Relaxed structures: R3m BaTiO3(11-20) on P-4m2 InGaAs2(100) [zincblende (110)]

1 cell of BaTiO3(11-20) on 1 of InGaAs2(100), with [1-10-1] along [010]; the film is strained by +4.7% and +3.2% in the plane and −0.8% along its normal. The learned potential PET-MAD placed the film on the substrate, for up to three pairs of terminations. DFT then relaxed up to 6 Å on each side of the interface, with the rest of the substrate held and the rest of the film rigid, and the same atoms of each slab alone.

The interface (12 As, 7 Ba, 6 Ga, 6 In, 21 O and 7 Ti atoms), relaxed in r2SCAN+rVV10:
59
Lattice="4.1287 0 0 0 5.929 0 0 0 57.6" pbc="T T F"
As 4.125 1.472 6.806
Ga 2.061 2.571 7.574
In 0.001 0.029 9.04
As 2.063 4.346 9.235
As 0.002 1.565 11.211
Ga 2.066 2.944 11.277
In 0 0 13.312
As 2.064 4.327 13.312
As 0 1.602 15.377
Ga 2.064 2.965 15.377
In 0 0 17.441
As 2.064 4.327 17.441
As 0 1.602 19.505
Ga 2.064 2.965 19.505
In 0 0 21.57
As 2.064 4.327 21.57
As 0 1.602 23.634
Ga 2.064 2.965 23.634
In 4.125 0.01 25.71
As 2.061 4.333 25.688
As 4.121 1.635 27.776
Ga 2.056 3.011 27.775
In 4.121 5.777 29.656
As 2.053 4.208 29.895
O 0.077 0.814 31.642
Ba 2.25 2.397 32.65
O 2.09 5.429 33.068
Ti 0.275 5.63 33.053
O 0.082 3.813 34.095
O 0.107 0.961 34.358
O 2.09 2.514 35.609
Ti 0.272 2.67 35.579
Ba 2.256 5.534 35.722
O 0.106 3.944 36.949
O 0.116 0.984 37.103
Ba 2.247 2.6 38.449
O 2.111 5.469 38.449
Ti 0.247 5.669 38.449
O 0.112 0.948 39.831
O 0.113 3.915 39.873
O 2.111 2.505 41.253
Ti 0.247 2.704 41.253
Ba 2.247 5.564 41.253
O 0.112 3.913 42.635
O 0.113 0.95 42.677
Ba 2.247 2.6 44.057
O 2.111 5.469 44.057
Ti 0.247 5.669 44.057
O 0.112 0.948 45.439
O 0.113 3.915 45.481
Ba 2.25 5.533 46.824
O 2.103 2.517 46.888
Ti 0.262 2.686 46.89
O 0.118 0.98 48.134
O 0.099 3.843 48.336
O 2.11 5.417 49.621
Ti 0.234 5.815 49.571
Ba 2.241 2.559 49.723
O 0.127 1.134 50.768

The strained slab of R3m BaTiO3(11-20) alone (7 Ba, 21 O and 7 Ti atoms), relaxed in r2SCAN+rVV10:
35
Lattice="4.1287 0 0 0 5.929 0 0 0 33.6" pbc="T T F"
O 2.182 4.219 7.293
Ba 0.165 5.663 8.312
O 0.044 2.616 8.467
Ti 2.288 2.987 8.506
O 2.16 1.02 9.673
O 2.179 4.095 9.936
O 0.035 5.648 11.148
Ti 2.322 5.817 11.144
Ba 0.174 2.735 11.234
O 2.167 1.153 12.509
O 2.174 4.115 12.653
O 0.042 2.664 13.994
Ti 2.306 2.863 13.993
Ba 0.178 5.723 13.993
O 2.173 1.109 15.418
O 2.171 4.072 15.376
Ba 0.178 2.759 16.797
O 0.042 5.628 16.798
Ti 2.306 5.828 16.797
O 2.171 1.107 18.18
O 2.173 4.074 18.222
O 0.042 2.664 19.602
Ti 2.306 2.863 19.601
Ba 0.178 5.723 19.601
O 2.173 1.109 21.026
O 2.171 4.072 20.984
Ba 0.181 2.727 22.369
O 0.034 5.64 22.432
Ti 2.321 5.81 22.435
O 2.178 4.103 23.678
O 2.159 1.038 23.881
Ti 2.294 3.01 25.115
O 0.041 2.611 25.166
Ba 0.172 5.682 25.268
O 2.186 4.257 26.312
